Relaxed surfaces of HfPb2O6 (Pbcn)

Miller indices refer to the conventional cell with roughly a = 14.8 Å, b = 5.8 Å, c = 5.3 Å. A slab's termination, or an adsorbate's site, needn't be the most stable one. Unless it was free, the lattice is the bulk crystal's, which may come from another functional.

A (100) slab (4 Hf, 24 O and 8 Pb atoms), relaxed in r2SCAN+rVV10:
36
Lattice="5.3363 0 0 0 5.8415 0 0 0 29.6761" pbc="T T F"
O 3.039 0.667 7.457
O 0.371 5.174 7.457
Pb 1.36 0.871 8.604
Pb 4.028 4.97 8.604
O 4.937 0.717 9.805
O 2.269 5.124 9.805
O 2.24 2.299 9.989
O 4.908 3.542 9.989
Hf 3.956 1.96 11.09
Hf 1.288 3.881 11.09
O 0.347 2.335 12.183
O 3.015 3.506 12.183
O 3.139 0.652 12.425
O 0.471 5.19 12.425
Pb 1.333 1.058 13.571
Pb 4.001 4.784 13.571
O 4.997 0.501 14.808
O 2.329 5.34 14.808
O 2.329 2.42 14.868
O 4.997 3.422 14.868
Pb 4.001 1.863 16.105
Pb 1.333 3.979 16.105
O 0.471 2.269 17.251
O 3.139 3.573 17.251
O 3.015 0.585 17.493
O 0.347 5.256 17.493
Hf 1.288 0.961 18.586
Hf 3.956 4.881 18.586
O 4.908 0.622 19.687
O 2.24 5.22 19.687
O 2.269 2.203 19.871
O 4.937 3.638 19.871
Pb 4.028 2.05 21.072
Pb 1.36 3.792 21.072
O 0.371 2.253 22.219
O 3.039 3.588 22.219

A (100) slab (8 Hf, 48 O and 16 Pb atoms), relaxed in r2SCAN+rVV10 with the first 40 atoms held:
72
Lattice="5.3363 0 0 0 5.8415 0 0 0 44.4545" pbc="T T F"
O 4.984 0.536 14.787
O 2.316 5.306 14.787
O 2.316 2.385 14.889
O 4.984 3.456 14.889
Pb 4.012 1.878 16.083
Pb 1.344 3.964 16.083
O 0.47 2.275 17.206
O 3.138 3.567 17.206
O 3.059 0.602 17.462
O 0.391 5.239 17.462
Hf 1.334 1 18.533
Hf 4.002 4.841 18.533
O 4.945 0.602 19.603
O 2.277 5.239 19.603
O 2.198 2.275 19.859
O 4.867 3.567 19.859
Pb 3.992 1.878 20.983
Pb 1.324 3.964 20.983
O 0.353 2.385 22.176
O 3.021 3.456 22.176
O 3.021 0.536 22.278
O 0.353 5.306 22.278
Pb 1.324 1.043 23.472
Pb 3.992 4.798 23.472
O 4.867 0.646 24.596
O 2.198 5.195 24.596
O 2.277 2.318 24.851
O 4.945 3.523 24.851
Hf 4.002 1.921 25.922
Hf 1.334 3.921 25.922
O 0.391 2.318 26.992
O 3.059 3.523 26.992
O 3.138 0.646 27.248
O 0.47 5.195 27.248
Pb 1.344 1.043 28.372
Pb 4.012 4.798 28.372
O 4.984 0.536 29.565
O 2.316 5.306 29.565
O 2.316 2.385 29.668
O 4.984 3.456 29.668
O 3.042 0.668 7.452
O 0.374 5.174 7.452
Pb 1.363 0.871 8.599
Pb 4.031 4.971 8.599
O 4.94 0.719 9.799
O 2.272 5.122 9.799
O 2.244 2.3 9.983
O 4.912 3.542 9.983
Hf 3.96 1.961 11.085
Hf 1.292 3.881 11.085
O 0.35 2.337 12.18
O 3.018 3.504 12.18
O 3.137 0.65 12.412
O 0.468 5.192 12.412
Pb 1.336 1.05 13.562
Pb 4.004 4.791 13.562
Pb 4.004 1.87 30.893
Pb 1.336 3.971 30.893
O 0.468 2.271 32.042
O 3.137 3.571 32.042
O 3.018 0.583 32.274
O 0.35 5.258 32.274
Hf 1.292 0.96 33.37
Hf 3.96 4.882 33.37
O 4.912 0.621 34.472
O 2.244 5.221 34.472
O 2.272 2.202 34.655
O 4.94 3.64 34.655
Pb 4.031 2.05 35.855
Pb 1.363 3.791 35.855
O 0.374 2.253 37.002
O 3.042 3.589 37.002
